Relaxed structures from a DFT study of the Si vacancy on Ru/Si-terminated CsCl-type RuSi(211)

They can include metastable forms and reference structures, such as a clean host or a free molecule. Learned potentials proposed many of the starting structures, and made any amorphous part.

A slab (Ru48Si47), relaxed in r2SCAN with the first 36 atoms held:
95
Lattice="12.362 0 0 0 10.0935 0 0 0 23" pbc="T T F"
Si 2.06 0.841 6.5
Si 6.181 0.841 6.5
Si 10.302 0.841 6.5
Ru 2.06 3.365 6.5
Ru 6.181 3.365 6.5
Ru 10.302 3.365 6.5
Si 2.06 5.888 6.5
Si 6.181 5.888 6.5
Si 10.302 5.888 6.5
Ru 2.06 8.411 6.5
Ru 6.181 8.411 6.5
Ru 10.302 8.411 6.5
Ru 0 0 7.689
Ru 4.121 0 7.689
Ru 8.241 0 7.689
Si 0 2.523 7.689
Si 4.121 2.523 7.689
Si 8.241 2.523 7.689
Ru 0 5.047 7.689
Ru 4.121 5.047 7.689
Ru 8.241 5.047 7.689
Si 0 7.57 7.689
Si 4.121 7.57 7.689
Si 8.241 7.57 7.689
Ru 2.06 1.682 8.879
Ru 6.181 1.682 8.879
Ru 10.302 1.682 8.879
Si 2.06 4.206 8.879
Si 6.181 4.206 8.879
Si 10.302 4.206 8.879
Ru 2.06 6.729 8.879
Ru 6.181 6.729 8.879
Ru 10.302 6.729 8.879
Si 2.06 9.252 8.879
Si 6.181 9.252 8.879
Si 10.302 9.252 8.879
Si 0 0.834 10.029
Si 4.123 0.814 9.993
Si 8.239 0.814 9.993
Ru 4.115 3.345 10.035
Ru 8.247 3.345 10.035
Ru 0 3.368 10.031
Si 0 5.868 9.996
Si 4.126 5.855 10.004
Si 8.236 5.855 10.004
Ru 0 8.415 10.026
Ru 4.12 8.389 10.035
Ru 8.242 8.389 10.035
Ru 2.063 5.023 11.22
Ru 6.181 4.999 11.22
Ru 10.299 5.023 11.22
Ru 2.077 10.055 11.223
Ru 6.181 10.058 11.21
Ru 10.285 10.055 11.223
Si 2.064 2.488 11.28
Si 6.181 2.492 11.28
Si 10.298 2.488 11.28
Si 2.068 7.526 11.275
Si 6.181 7.539 11.279
Si 10.294 7.526 11.275
Ru 0 1.644 12.32
Ru 4.134 1.646 12.34
Ru 8.228 1.646 12.34
Ru 0 6.708 12.313
Si 4.074 4.176 12.43
Si 8.288 4.177 12.43
Ru 4.147 6.694 12.351
Ru 8.215 6.694 12.351
Si 0 9.22 12.403
Si 4.122 9.242 12.411
Si 8.24 9.242 12.411
Si 0 4.148 12.491
Ru 2.074 3.294 13.546
Ru 10.289 3.294 13.546
Ru 6.181 3.287 13.574
Ru 2.089 8.293 13.563
Ru 10.273 8.294 13.563
Ru 6.181 8.362 13.584
Si 2.012 0.797 13.691
Si 10.35 0.797 13.691
Si 2.089 5.843 13.732
Si 10.273 5.843 13.732
Si 6.181 0.816 13.776
Si 6.181 5.871 13.761
Ru 4.142 5.016 14.645
Ru 8.221 5.015 14.645
Ru 0 5.134 14.635
Ru 0 9.954 14.604
Ru 4.093 10.075 14.627
Ru 8.269 10.075 14.627
Si 4.136 2.472 14.678
Si 8.226 2.472 14.678
Si 0 7.549 14.655
Si 4.137 7.518 14.695
Si 8.226 7.517 14.694

A slab (Ru48Si47), relaxed in r2SCAN with the first 36 atoms held:
95
Lattice="12.362 0 0 0 10.0935 0 0 0 23" pbc="T T F"
Si 2.06 0.841 6.5
Si 6.181 0.841 6.5
Si 10.302 0.841 6.5
Ru 2.06 3.365 6.5
Ru 6.181 3.365 6.5
Ru 10.302 3.365 6.5
Si 2.06 5.888 6.5
Si 6.181 5.888 6.5
Si 10.302 5.888 6.5
Ru 2.06 8.411 6.5
Ru 6.181 8.411 6.5
Ru 10.302 8.411 6.5
Ru 0 0 7.689
Ru 4.121 0 7.689
Ru 8.241 0 7.689
Si 0 2.523 7.689
Si 4.121 2.523 7.689
Si 8.241 2.523 7.689
Ru 0 5.047 7.689
Ru 4.121 5.047 7.689
Ru 8.241 5.047 7.689
Si 0 7.57 7.689
Si 4.121 7.57 7.689
Si 8.241 7.57 7.689
Ru 2.06 1.682 8.879
Ru 6.181 1.682 8.879
Ru 10.302 1.682 8.879
Si 2.06 4.206 8.879
Si 6.181 4.206 8.879
Si 10.302 4.206 8.879
Ru 2.06 6.729 8.879
Ru 6.181 6.729 8.879
Ru 10.302 6.729 8.879
Si 2.06 9.252 8.879
Si 6.181 9.252 8.879
Si 10.302 9.252 8.879
Si -0.001 0.817 9.988
Si 4.122 0.817 9.988
Si 8.241 0.816 10.001
Ru 8.242 3.346 10.029
Ru 0.004 3.37 10.019
Ru 4.117 3.37 10.019
Si 4.124 5.867 9.995
Si 8.241 5.864 9.999
Si 12.359 5.867 9.995
Ru 4.134 8.391 10.034
Ru 8.242 8.389 10.031
Ru 12.349 8.391 10.034
Ru 2.061 5.02 11.237
Ru 6.195 5.008 11.233
Ru 10.288 5.008 11.233
Ru 2.061 10.038 11.169
Ru 6.197 10.054 11.219
Ru 10.286 10.054 11.219
Si 2.061 2.448 11.327
Si 6.175 2.488 11.287
Si 10.309 2.488 11.287
Si 2.061 7.527 11.284
Si 6.181 7.547 11.292
Si 10.302 7.547 11.292
Ru 4.155 1.663 12.299
Ru 8.241 1.668 12.348
Ru 12.328 1.663 12.298
Ru 4.145 6.699 12.34
Ru 12.339 6.698 12.34
Si 0.004 4.194 12.413
Si 4.117 4.194 12.412
Si 8.242 4.195 12.414
Ru 8.242 6.719 12.361
Si 0.062 9.274 12.412
Si 4.059 9.274 12.412
Si 8.242 9.251 12.409
Ru 2.061 3.29 13.572
Ru 6.182 3.274 13.595
Ru 10.301 3.273 13.595
Ru 2.06 8.252 13.583
Ru 6.179 8.346 13.599
Ru 10.304 8.345 13.599
Si 6.164 0.791 13.734
Si 10.319 0.79 13.733
Si 2.061 5.782 13.729
Si 6.193 5.862 13.752
Si 10.29 5.861 13.752
Si 0.035 2.449 14.621
Si 4.087 2.45 14.621
Ru 4.149 5.021 14.634
Ru 8.242 5.006 14.634
Ru 12.334 5.021 14.634
Ru 0.021 10.068 14.579
Ru 4.101 10.068 14.579
Ru 8.242 10.084 14.634
Si 8.241 2.474 14.691
Si 4.144 7.522 14.677
Si 8.242 7.526 14.695
Si 12.339 7.521 14.677
